Relaxed structures: amorphous SiO2/HfO2 with an oxide layer of 75% Ti and 25% Zr

Each slab has the added oxide between SiO2 below and HfO2 above. Learned potentials melted, quenched and relaxed it. DFT then relaxed only its middle, for up to 12 steps.

A slab (Hf24O112Si24Ti6Zr2), relaxed in r2SCAN:
168
Lattice="10.5 0 0 0 10.5 0 0 0 30" pbc="T T F"
O 2.996 5.014 5.496
O 5.246 6.572 5.836
O 5.366 3.873 5.896
Si 4.455 5.193 6.199
O 7.318 8.254 6.431
O 0.257 4.085 6.46
O 7.016 1.911 6.635
Si 1.819 4.564 6.563
O 10.146 8.079 6.785
Si 5.887 7.631 6.921
O 3.101 0.407 7.017
O 2.465 3.141 7.084
Si 5.922 2.995 7.157
O 1.563 6.036 7.227
O 4.772 8.794 7.174
Si 8.675 8.676 7.269
O 8.685 10.321 7.317
O 2.119 8.527 7.603
Si 8.118 1.306 7.669
Si 0.922 7.451 7.666
Si 3.418 9.474 7.75
Si 3.167 1.871 7.765
O 9.255 2.443 7.78
O 4.739 2.2 7.913
Si 10.026 3.853 7.913
O 4.248 5.209 7.856
O 6.521 4.073 8.248
O 9.201 5.213 8.314
O 6.17 6.789 8.294
O 8.483 7.932 8.694
Si 5.619 5.339 8.767
O 7.323 1.287 9.084
O 0.644 3.569 9.067
O 2.486 1.594 9.22
Si 9.276 6.598 9.213
O 0.328 7.123 9.159
O 3.622 9.763 9.352
Si 3.594 0.671 10.177
O 5.193 5.291 10.338
O 5.189 0.958 10.472
O 10.346 1.329 10.538
Si 0.202 2.927 10.522
Si 6.749 1.368 10.566
O 8.587 6.293 10.593
O 6.769 2.898 11.11
O 9.306 3.586 11.058
O 7.891 0.544 11.448
O 9.953 9.376 11.442
O 1.334 3.377 11.566
Si 9.531 0.45 11.657
O 3.005 0.736 11.667
Si 4.963 6.003 11.814
O 6.236 7.064 11.804
Si 7.718 6.461 11.92
O 3.527 6.775 11.909
Si 7.979 3.505 11.98
O 0.902 7.285 12.209
O 7.692 4.987 12.528
Si 10.154 8.228 12.536
O 8.688 7.463 12.772
Si 2.264 6.726 12.947
O 10.053 0.831 13.147
Si 1.606 3.655 13.138
O 5.08 5.075 13.145
Si 3.342 1.176 13.197
O 8.065 2.639 13.336
O 2.003 5.194 13.364
O 2.819 2.676 13.536
O 4.944 1.258 13.565
O 2.48 0.099 14.033
O 0.319 3.346 14.077
O 10.148 8.736 14.083
O 2.462 7.651 14.267
Ti 9.423 2.259 14.457
O 6.904 6.542 14.54
Ti 5.747 5.172 14.923
Zr 8.322 7.808 14.985
Zr 0.882 10.129 15.037
Si 5.45 1.585 15.092
O 4.842 8.572 15.325
O 5.877 3.144 15.448
O 9.814 0.72 15.598
O 6.526 0.585 15.767
O 4.4 5.943 15.774
Ti 3.446 7.575 15.849
O 4.126 1.127 15.949
O 9.414 6.587 16.01
O 8.759 2.877 16.059
O 7.373 8.554 16.534
O 0.591 8.757 16.601
O 1.893 6.336 16.683
O 1.64 0.696 16.755
O 6.9 5.179 16.764
Hf 5.49 9.591 16.885
Ti 0.246 6.946 17.242
O 3.235 8.939 17.231
Hf 7.151 3.243 17.342
Ti 9.772 1.473 17.368
O 3.113 3.254 17.418
Ti 3.232 1.513 17.475
Hf 7.245 6.821 17.864
O 0.158 2.866 17.975
O 8.166 1.562 18.243
Hf 2.366 4.955 18.193
O 5.585 7.934 18.198
Hf 1.524 9.667 18.239
O 4.81 0.515 18.317
O 0.38 5.454 18.452
O 9.07 7.36 18.495
O 10.159 0.07 18.602
O 5.67 3.371 18.676
O 3.498 6.28 18.956
O 8.15 4.039 19.076
O 1.083 7.918 19.095
O 2.324 0.832 19.254
O 7.1 9.882 19.623
Hf 10.078 3.863 19.652
O 6.739 6.173 19.667
O 1.793 3.754 19.874
Hf 4.929 7.106 20.02
Hf 8.635 0.478 20.105
Hf 5.502 0.372 20.21
Hf 10.03 7.39 20.189
Hf 6.419 3.935 20.354
O 6.939 1.849 20.628
O 10.098 2.074 20.732
O 4.216 2.018 20.809
Hf 2.239 2.106 20.769
O 9.859 5.508 20.843
O 4.657 9.049 20.762
O 9.621 9.201 20.828
O 4.871 5.268 20.904
O 3.075 0.29 22.444
O 8.326 0.29 22.434
O 3.076 3.768 22.443
O 8.327 3.767 22.435
O 3.089 7.278 22.439
O 8.34 7.278 22.43
O 0.356 0.28 22.64
O 5.604 0.28 22.639
O 0.356 3.773 22.641
O 5.605 3.773 22.639
O 0.367 7.277 22.631
O 5.615 7.278 22.627
Hf 4.488 2.027 22.93
Hf 9.74 2.026 22.924
Hf 4.5 5.526 22.921
Hf 9.752 5.525 22.917
Hf 4.5 9.028 22.923
Hf 9.752 9.027 22.915
Hf 1.83 0.278 24.031
Hf 7.083 0.279 24.022
Hf 1.831 3.773 24.03
Hf 7.083 3.773 24.023
Hf 1.838 7.275 24.024
Hf 7.089 7.276 24.015
O 3.126 2.029 24.412
O 8.377 2.028 24.403
O 0.693 5.529 24.448
O 3.134 5.526 24.394
O 5.944 5.531 24.444
O 8.384 5.525 24.385
O 0.692 9.023 24.446
O 3.134 9.029 24.395
O 5.946 9.024 24.445
O 8.385 9.03 24.384
O 0.682 2.026 24.453
O 5.935 2.028 24.452

A slab (Hf24O112Si24Ti6Zr2), relaxed in r2SCAN:
168
Lattice="10.5 0 0 0 10.5 0 0 0 29" pbc="T T F"
O 10.183 8.895 5.105
O 0.717 1.18 5.328
O 9.416 6.224 5.376
O 10.373 3.712 5.454
O 7.665 4.291 5.726
O 4.187 0.811 5.823
Si 0.645 10.102 5.8
O 5.076 3.48 5.868
Si 9.2 7.764 5.871
O 7.568 8.087 5.925
O 2.51 2.918 6.005
Si 9.216 4.729 6.03
O 2.205 9.547 5.956
Si 0.905 2.618 6.131
O 4.89 8.663 6.278
Si 3.995 2.358 6.397
O 5.842 6.102 6.435
Si 6.223 4.49 6.474
Si 3.746 9.859 6.496
Si 6.169 7.696 6.734
O 10.27 10.38 7.133
O 9.73 7.758 7.406
O 9.373 4.705 7.66
O 0.59 2.769 7.751
O 4.166 2.169 8.017
O 6.368 3.982 8.001
Si 9.988 9.17 8.147
O 3.679 10.112 8.117
O 6.127 0.39 8.298
O 6.428 7.874 8.357
Si 10.389 3.931 8.673
Si 4.596 0.791 8.779
O 0.977 9.071 8.767
O 8.571 9.499 8.824
O 2.621 6.894 9.066
O 0.966 4.839 9.371
Si 7.267 10.254 9.383
Si 6.394 4.55 9.6
Si 1.847 8.192 9.737
O 9.629 3.084 9.813
O 7.013 6.056 9.913
Si 6.339 7.556 9.915
Si 1.802 5.935 10.135
O 7.831 1.037 10.151
O 4.926 4.591 10.298
O 4.6 0.972 10.385
O 6.792 9.059 10.431
O 7.22 3.521 10.52
O 2.898 9.102 10.527
Si 8.406 2.446 10.649
O 0.914 7.211 10.694
O 4.934 7.369 10.704
O 2.66 5.303 11.306
Si 3.983 8.402 11.509
Si 4.121 4.727 11.704
Si 4.505 0.627 11.978
O 8.932 2.124 12.146
O 3.765 3.229 12.177
O 4.82 9.564 12.198
O 2.969 0.918 12.514
O 3.134 7.643 12.61
O 4.7 5.432 13.038
O 5.511 1.293 13.06
Si 2.874 2.392 13.195
Ti 10.125 2.148 13.493
O 1.407 3.018 13.508
O 0.408 0.44 13.636
O 9.724 4.223 13.586
O 7.137 5.352 13.613
Si 3.096 7.569 14.208
Si 8.54 5.121 14.264
O 2.233 6.223 14.484
O 9.491 6.453 14.497
Ti 5.604 5.914 14.603
O 3.588 2.268 14.678
O 2.391 8.933 14.741
Zr 0.749 5.069 14.836
O 4.574 7.446 14.847
Ti 5.419 1.012 14.905
Ti 0.905 9.914 15.01
O 9.402 2.042 15.102
O 6.021 9.792 15.117
O 6.672 2.041 15.592
O 7.087 7.235 15.614
O 10.251 8.689 15.625
O 8.418 4.599 15.818
O 5.082 4.994 16.072
Ti 9.206 7.347 16.175
Si 6.574 8.693 16.161
O 1.248 3.702 16.26
O 1.269 0.531 16.486
O 4.292 0.776 16.498
Zr 2.636 2.085 16.469
Hf 8.234 2.762 16.516
O 0.393 6.133 16.571
O 8.024 9.235 16.709
O 5.717 8.696 17.596
O 3.138 3.614 17.836
O 9.254 1.586 17.96
O 6.898 3.611 17.999
Hf 1.239 4.963 18.024
O 8.999 6.812 17.99
Hf 4.71 5.055 18.054
O 2.975 6.173 18.09
O 2.838 9.092 18.123
O 9.673 4.19 18.241
O 6.405 0.836 18.28
O 6.435 6.102 18.335
Hf 4.547 10.329 18.348
O 2.795 1.171 18.415
O 9.979 9.35 18.351
Hf 8.189 10.323 18.426
Hf 1.233 10.231 18.596
Ti 8.066 5.088 18.738
O 1.225 3.542 19.602
Hf 2.882 7.628 19.592
Hf 6.466 2.389 19.67
Hf 3.066 2.63 19.749
Hf 9.825 2.604 19.696
O 4.815 3.67 19.67
Hf 6.231 7.636 19.655
Hf 9.823 7.735 19.665
O 0.908 6.287 19.758
O 7.893 8.837 19.752
O 4.625 8.865 19.878
O 1.188 8.766 20.024
O 0.829 1.038 20.095
O 4.623 1.128 20.108
O 8.09 3.698 20.132
O 4.555 6.326 20.092
O 8.162 1.103 20.175
O 8.148 6.31 20.203
O 2.826 2.215 21.78
O 6.325 2.212 21.781
O 9.831 2.217 21.782
O 2.824 7.465 21.779
O 6.328 7.461 21.777
O 9.836 7.467 21.78
O 2.822 4.937 21.977
O 6.324 4.935 21.974
O 9.826 4.938 21.974
O 2.827 10.188 21.98
O 6.326 10.185 21.974
O 9.828 10.188 21.979
Hf 1.077 0.803 22.267
Hf 4.575 0.801 22.265
Hf 8.075 0.799 22.266
Hf 4.573 6.049 22.259
Hf 8.074 6.05 22.261
Hf 1.075 6.054 22.263
Hf 2.822 3.464 23.366
Hf 6.322 3.463 23.365
Hf 9.825 3.466 23.366
Hf 2.826 8.713 23.366
Hf 6.326 8.711 23.363
Hf 9.829 8.715 23.368
O 1.075 2.173 23.739
O 4.574 2.168 23.739
O 8.071 2.168 23.737
O 1.075 7.421 23.739
O 4.577 7.416 23.732
O 8.076 7.418 23.733
O 1.071 4.615 23.792
O 4.574 4.609 23.787
O 8.074 4.61 23.788
O 1.078 9.863 23.796
O 4.577 9.858 23.791
O 8.074 9.86 23.791

A slab (Hf24O112Si24Ti6Zr2), relaxed in r2SCAN:
168
Lattice="10.5 0 0 0 10.5 0 0 0 29" pbc="T T F"
O 1.71 0.561 5.24
O 2.025 3.406 5.367
O 2.77 6.049 5.63
O 9.518 6.581 5.62
O 8.828 3.955 5.678
O 4.935 7.755 5.743
O 2.35 8.626 5.748
O 10.242 9.147 5.714
Si 1.447 2 5.961
O 10.325 1.927 6.084
Si 1.227 9.735 6.083
O 7.623 1.511 6.188
Si 3.375 7.465 6.198
Si 2.111 4.739 6.344
O 7.717 8.217 6.294
Si 9.323 7.994 6.402
Si 8.882 2.516 6.455
Si 9.522 5.212 6.462
Si 6.15 8.318 6.714
O 0.576 4.932 6.842
O 5.924 9.937 6.807
Si 6.875 0.625 7.355
O 2.175 1.933 7.418
O 3.033 4.495 7.639
O 1.116 10.161 7.673
O 8.635 5.38 7.83
O 3.365 7.484 7.824
O 9.944 7.774 7.908
O 8.842 2.826 8.053
O 5.944 7.46 8.094
O 8.086 10.448 8.2
O 5.98 1.523 8.347
Si 1.67 0.915 8.57
Si 8.258 4.146 8.805
Si 4.543 7.228 8.913
O 6.67 3.954 9.028
O 0.146 1.309 9.137
Si 3.434 4.499 9.193
Si 9.346 0.298 9.303
Si 5.776 2.69 9.452
O 4.445 5.728 9.48
Si 10.01 7.884 9.502
O 4.229 3.135 9.559
O 2.668 0.623 9.785
O 10.085 9.455 9.829
O 0.745 6.976 10.003
O 2.105 4.667 10.093
O 4.357 8.233 10.127
O 8.764 4.482 10.278
O 8.683 7.419 10.301
O 8.459 0.812 10.529
O 6.309 2.26 10.93
Si 1.286 5.769 10.953
Si 3.004 0.21 11.333
O 4.61 10.361 11.43
O 6.568 8.327 11.479
Si 5.027 8.783 11.487
Si 7.666 1.685 11.572
Si 7.982 7.598 11.731
O 0.112 5.042 11.755
O 2.192 9.396 11.824
Si 9.046 4.617 11.908
O 8.716 2.854 12.074
O 2.244 6.43 12.073
O 2.622 1.411 12.334
O 8.006 6.016 12.293
O 4.346 8.114 12.796
O 7.343 0.806 12.867
O 8.668 8.437 12.932
Ti 2.365 7.97 12.982
O 10.056 0.585 13.382
O 9.193 4.43 13.637
Ti 9.819 2.528 13.782
Si 2.424 1.855 13.882
O 6.298 4.476 13.922
O 0.637 8.167 13.859
O 1.075 2.757 14.005
Ti 9.718 9.512 14.057
O 3.662 2.835 14.225
O 5.59 9.923 14.191
Si 6.839 0.389 14.335
Zr 7.814 5.81 14.538
O 2.979 7.7 14.749
Ti 5.274 3.381 14.799
O 6.247 7.133 14.825
Ti 4.872 8.286 14.789
O 2.351 0.612 14.94
O 6.424 1.848 15.039
O 8.057 10.202 15.209
O 8.995 2.219 15.295
O 9.249 6.62 15.825
Zr 0.943 7.287 15.792
O 10.393 9.47 15.908
O 8.049 4.47 16.137
O 1.624 5.467 16.096
Ti 7.63 2.701 16.474
O 5.407 3.947 16.505
O 4.687 9.069 16.467
Hf 1.994 10.363 16.741
O 1.976 8.434 17.1
Hf 9.074 10.304 17.228
O 6.348 1.514 17.547
O 0.485 0.851 17.625
O 8.711 1.842 17.708
Hf 8.909 5.555 17.724
O 3.511 0.664 17.848
O 6.995 6.484 17.804
O 0.213 6.642 17.865
Hf 5.403 10.222 17.887
Hf 1.729 5.095 18.013
O 3.685 5.945 18.046
O 7.307 9.402 18.036
Hf 5.522 5.004 18.23
O 10.31 4.102 18.426
O 2.266 3.244 18.463
O 7.474 3.997 18.514
O 9.693 9.239 18.756
Hf 0.12 2.172 19.14
Hf 7.034 7.751 19.338
O 5.145 8.761 19.268
Hf 3.561 2.046 19.381
Hf 7.054 2.222 19.355
O 5.114 3.44 19.377
Hf 3.541 7.532 19.413
Hf 0.346 7.88 19.475
O 8.809 6.613 19.699
O 2.068 8.803 19.658
O 5.399 0.928 19.84
O 1.846 6.203 19.852
O 5.475 6.351 19.897
O 1.775 1.236 19.953
O 8.874 1.35 19.959
O 0.098 2.282 21.51
O 3.604 2.278 21.516
O 7.105 2.285 21.521
O 0.103 7.528 21.506
O 3.613 7.526 21.511
O 7.12 7.533 21.515
O 0.108 5 21.707
O 3.61 4.999 21.712
O 7.109 5.006 21.718
O 0.106 10.254 21.7
O 3.612 10.251 21.703
O 7.11 10.255 21.71
Hf 1.857 0.866 21.989
Hf 5.36 0.869 22.002
Hf 8.857 0.873 21.995
Hf 1.859 6.112 21.993
Hf 5.36 6.117 22
Hf 8.862 6.121 21.997
Hf 0.105 3.529 23.099
Hf 3.605 3.528 23.103
Hf 7.107 3.535 23.108
Hf 0.11 8.782 23.09
Hf 3.611 8.78 23.094
Hf 7.115 8.783 23.1
O 1.85 2.232 23.464
O 5.353 2.235 23.477
O 8.858 2.24 23.473
O 1.857 4.676 23.527
O 5.354 4.678 23.532
O 8.859 4.683 23.528
O 1.859 7.485 23.459
O 5.365 7.486 23.47
O 8.869 7.489 23.472
O 1.86 9.927 23.514
O 5.36 9.927 23.524
O 8.863 9.933 23.521

A slab (Hf24O112Si24Ti6Zr2), relaxed in r2SCAN:
168
Lattice="10.5 0 0 0 10.5 0 0 0 29" pbc="T T F"
O 8.546 9.016 5.191
O 9.991 1.163 5.388
O 8.214 6.169 5.42
O 1.482 3.083 5.816
O 9.409 3.753 5.833
Si 9.007 10.452 5.942
O 6.736 4.058 6.016
Si 7.879 7.685 5.954
O 2.165 5.665 6.099
O 6.249 7.796 6.109
O 7.59 0.715 6.159
Si 10.462 2.546 6.177
Si 8.198 4.75 6.263
O 4.088 3.887 6.436
O 3.49 7.952 6.403
Si 2.477 4.132 6.584
O 5.176 10.099 6.625
Si 4.969 8.501 6.847
Si 2.273 7.023 6.997
O 0.841 7.789 7.047
Si 5.566 3.624 7.065
Si 6.334 0.602 7.177
O 9.816 9.944 7.267
O 5.664 2.043 7.377
O 8.616 7.689 7.392
O 10.492 2.224 7.759
Si 10.016 8.405 7.768
O 8.33 4.993 7.88
O 2.137 4.033 8.169
O 4.992 8.235 8.436
O 6.987 0.029 8.542
O 5.89 4.426 8.464
O 2.608 6.528 8.523
Si 7.31 4.896 9.144
O 1.138 0.539 9.31
Si 10.479 1.657 9.27
Si 2.515 5.124 9.29
O 0.036 8.578 9.32
O 2.726 9.085 9.436
O 9.102 0.98 9.702
Si 4.171 8.506 9.833
Si 1.241 9.549 9.891
Si 7.608 0.451 9.966
O 7.767 3.611 10.01
O 3.908 4.669 9.968
O 7.155 6.173 10.098
O 0.284 2.712 10.479
O 1.405 5.054 10.468
O 6.699 1.524 10.695
O 3.985 7.124 10.668
O 7.761 9.526 10.772
O 4.827 9.487 11.04
Si 1.246 3.662 11.325
Si 7.078 3.045 11.426
Si 4.013 3.95 11.395
O 2.744 2.959 11.505
O 1.181 9.605 11.51
O 5.456 3.432 11.699
Si 7.305 6.017 11.728
O 8.287 7.241 12.146
O 7.67 4.563 12.209
Si 4.331 6.697 12.177
Si 7.965 8.817 12.182
O 5.876 6.414 12.384
O 3.566 5.249 12.504
O 7.678 2.217 12.742
Si 4.967 9.331 12.665
O 0.914 4.087 12.854
O 4.051 8.024 13.082
O 6.584 9.079 13.076
Ti 0.416 9.4 13.139
O 9.113 9.498 13.063
O 0.864 7.749 13.727
O 4.801 10.419 13.854
Ti 2.168 4.713 14.074
Si 7.38 2.481 14.279
O 0.482 0.039 14.521
O 5.865 2.781 14.71
O 3.065 3.437 14.761
O 7.797 0.97 14.948
O 8.38 3.577 14.919
O 3.054 6.262 14.997
Ti 6.388 10.154 14.989
O 0.725 5.115 15.352
Zr 1.171 7.184 15.569
O 7.708 9.147 15.837
Hf 9.593 10.445 15.944
Hf 4.392 2.605 16.053
O 5.269 8.505 16.092
Zr 9.813 3.759 16.168
O 3.028 1.106 16.29
O 10.326 1.907 16.329
O 5.501 5.427 16.343
O 10.437 8.631 16.306
O 5.555 0.724 16.357
Ti 4.281 6.719 16.35
O 2.634 8.357 16.592
Hf 3.888 9.947 16.985
O 0.667 6.724 17.63
O 5.747 3.061 17.721
O 3.076 3.169 17.693
O 8.395 3.944 17.736
O 3.143 6.035 17.726
Hf 6.865 8.552 17.693
O 0.098 0.005 17.872
O 8.019 6.788 17.907
O 0.526 3.749 18.024
O 7.985 10.404 17.956
Hf 1.553 1.667 18.082
Hf 6.58 5.085 18.111
Hf 1.168 8.743 18.199
O 5.457 7.121 18.274
O 5.405 9.838 18.417
O 2.501 10.319 18.383
Hf 6.328 1.21 18.48
Ti 1.357 5.309 18.507
Hf 9.255 0.101 19.502
O 10.288 1.822 19.477
Hf 3.993 3.2 19.512
Hf 9.365 3.664 19.518
O 5.134 4.934 19.533
Hf 3.926 6.672 19.522
O 10.086 8.538 19.502
Ti 8.89 7.026 19.582
O 10.325 5.473 19.691
O 2.429 8.033 19.658
O 5.066 1.629 19.845
O 7.612 8.439 19.841
O 7.786 1.642 19.864
O 2.323 2.013 19.875
O 2.54 5.082 19.948
O 7.778 5.17 19.922
O 3.625 3.378 21.569
O 8.875 3.38 21.576
O 3.627 6.877 21.567
O 8.878 6.876 21.575
O 3.626 10.374 21.567
O 8.878 10.377 21.576
O 1.097 3.381 21.764
O 6.35 3.383 21.767
O 1.1 6.881 21.766
O 6.351 6.883 21.769
O 1.099 10.382 21.767
O 6.351 10.384 21.767
Hf 2.213 1.632 22.052
Hf 7.465 1.632 22.059
Hf 2.214 5.131 22.052
Hf 7.465 5.132 22.061
Hf 2.215 8.631 22.052
Hf 7.466 8.632 22.06
Hf 4.878 3.381 23.153
Hf 10.13 3.381 23.158
Hf 4.878 6.881 23.154
Hf 10.13 6.88 23.158
Hf 4.878 10.38 23.152
Hf 10.13 10.381 23.159
O 3.583 1.629 23.523
O 8.835 1.633 23.532
O 3.585 5.133 23.524
O 8.835 5.133 23.534
O 3.585 8.629 23.525
O 8.836 8.629 23.533
O 0.776 1.632 23.58
O 6.024 1.632 23.58
O 0.778 5.13 23.579
O 6.025 5.131 23.581
O 0.777 8.632 23.579
O 6.025 8.634 23.58

A slab (Hf24O112Si24Ti6Zr2), relaxed in r2SCAN:
168
Lattice="10.5 0 0 0 10.5 0 0 0 29" pbc="T T F"
O 1.194 2.421 5.148
O 9.444 0.815 5.507
O 1.853 4.984 5.53
O 3.773 2.955 5.573
O 1.628 7.661 5.625
O 5.391 8.342 5.782
O 7.312 9.922 5.806
O 5.031 0.62 5.922
Si 2.246 3.444 5.865
O 3.962 6.274 5.852
O 1.341 10.381 5.926
Si 0.433 1.247 5.969
O 9.752 8.802 6.096
Si 2.404 6.354 6.22
O 6.418 5.698 6.353
Si 0.856 8.887 6.364
Si 5.823 9.786 6.395
Si 8.786 10.09 6.359
Si 4.861 2.137 6.48
O 6.269 3.005 6.492
Si 5.295 6.881 6.495
Si 6.443 4.4 7.345
O 0.125 1.775 7.473
O 2.088 3.343 7.464
O 2.34 6.485 7.849
O 4.353 1.982 8.031
O 1.108 8.76 7.961
O 5.719 9.681 8.024
O 8.699 10.322 7.974
O 9.591 6.179 8.059
O 5.27 7.155 8.097
O 5.158 4.375 8.34
O 7.704 4.504 8.376
Si 0.986 2.712 8.453
Si 8.148 6.045 8.87
Si 1.553 7.498 8.863
O 7.393 7.464 8.954
Si 5.941 8.342 8.953
O 0.121 3.906 9.1
Si 4.665 3.115 9.223
Si 10.246 5.429 9.398
O 1.67 1.816 9.592
Si 8.813 10.41 9.579
O 0.844 6.475 9.902
O 2.522 8.28 9.981
O 10.371 10.436 9.96
O 8.003 1.21 10.051
O 5.891 2.577 10.105
O 8.881 5.602 10.288
O 5.305 8.544 10.347
O 3.659 3.682 10.38
O 8.195 9.215 10.509
Si 0.935 0.884 10.685
Si 6.764 1.616 11.006
O 2.045 10.48 11.411
O 5.848 0.34 11.506
Si 2.495 8.914 11.475
O 0.12 1.849 11.704
Si 5.421 9.297 11.752
Si 3.588 3.883 12.016
Si 8.179 8.873 12.111
O 3.93 9.002 12.316
O 7.377 2.29 12.357
O 2.115 3.364 12.427
O 1.484 8.093 12.415
O 9.229 7.739 12.511
O 6.623 8.545 12.542
O 3.805 5.398 12.595
Si 0.795 2.635 12.944
O 4.602 2.928 12.853
O 8.545 10.228 12.924
O 10.387 3.806 13.576
Ti 0.192 7.705 13.626
Ti 7.747 1.13 13.712
O 1.073 1.472 14.034
O 1.375 6.308 14.332
O 6.155 0.946 14.506
Zr 3.995 6.122 14.471
O 0.204 9.296 14.492
Hf 5.153 2.659 14.72
O 5.929 6.24 14.831
Ti 0.173 5.033 14.887
O 9.338 6.403 14.854
Si 0.951 0.171 14.968
O 8.744 1.725 15.111
O 2.516 10.209 15.172
O 3.829 4.314 15.297
O 6.749 3.704 15.386
Zr 7.543 5.705 15.928
O 9.191 4.285 15.984
O 3.506 7.537 15.964
O 0.289 0.581 16.36
O 4.281 1.974 16.409
Ti 8.095 2.754 16.409
O 1.153 4.335 16.425
Ti 2.997 9.162 16.52
Hf 3.046 3.601 17.08
O 4.544 9.74 17.298
O 6.488 6.56 17.562
O 7.001 1.898 17.713
O 9.05 6.437 17.726
O 7.681 4.353 17.791
O 9.505 2.528 17.874
Hf 10.033 4.569 17.885
O 1.845 9.544 17.97
O 3.435 5.234 18.101
Hf 5.229 1.03 18.181
O 1.761 2.289 18.166
Hf 0.185 0.826 18.276
Hf 5.463 8.047 18.282
O 6.794 9.533 18.305
O 0.826 6.083 18.48
O 9.719 9.382 18.459
O 4.288 2.805 18.735
Ti 10.097 7.623 18.822
O 3.65 7.798 19.259
Hf 7.513 5.822 19.375
Hf 7.87 2.686 19.488
O 3.831 0.468 19.605
Hf 2.458 6.016 19.578
O 9.04 0.942 19.677
O 9.131 4.408 19.734
Hf 2.594 9.424 19.83
Hf 8.053 9.723 19.799
Hf 2.787 2.298 19.919
O 6.229 7.508 20.03
O 8.73 7.608 19.974
O 1.299 0.669 20.108
O 6.497 0.9 20.055
O 6.522 4.205 20.109
O 1.143 7.855 20.111
O 1.898 4.161 20.173
O 4.658 2.479 21.717
O 9.908 2.481 21.715
O 4.656 5.982 21.716
O 9.906 5.983 21.714
O 4.656 9.48 21.714
O 9.907 9.483 21.714
O 1.936 2.474 21.911
O 7.185 2.475 21.912
O 1.935 5.972 21.911
O 7.186 5.973 21.913
O 1.935 9.474 21.911
O 7.185 9.474 21.91
Hf 0.822 0.724 22.2
Hf 6.072 0.723 22.199
Hf 0.822 4.224 22.199
Hf 6.072 4.225 22.2
Hf 0.823 7.724 22.197
Hf 6.072 7.724 22.199
Hf 3.408 2.473 23.301
Hf 8.659 2.474 23.301
Hf 3.407 5.973 23.3
Hf 8.659 5.974 23.299
Hf 3.408 9.472 23.299
Hf 8.658 9.474 23.3
O 2.263 0.723 23.725
O 4.704 0.725 23.671
O 7.513 0.724 23.724
O 9.954 0.729 23.673
O 2.262 4.222 23.726
O 4.703 4.228 23.672
O 7.513 4.224 23.728
O 9.954 4.229 23.669
O 2.263 7.722 23.723
O 4.703 7.728 23.672
O 7.514 7.724 23.725
O 9.954 7.729 23.67
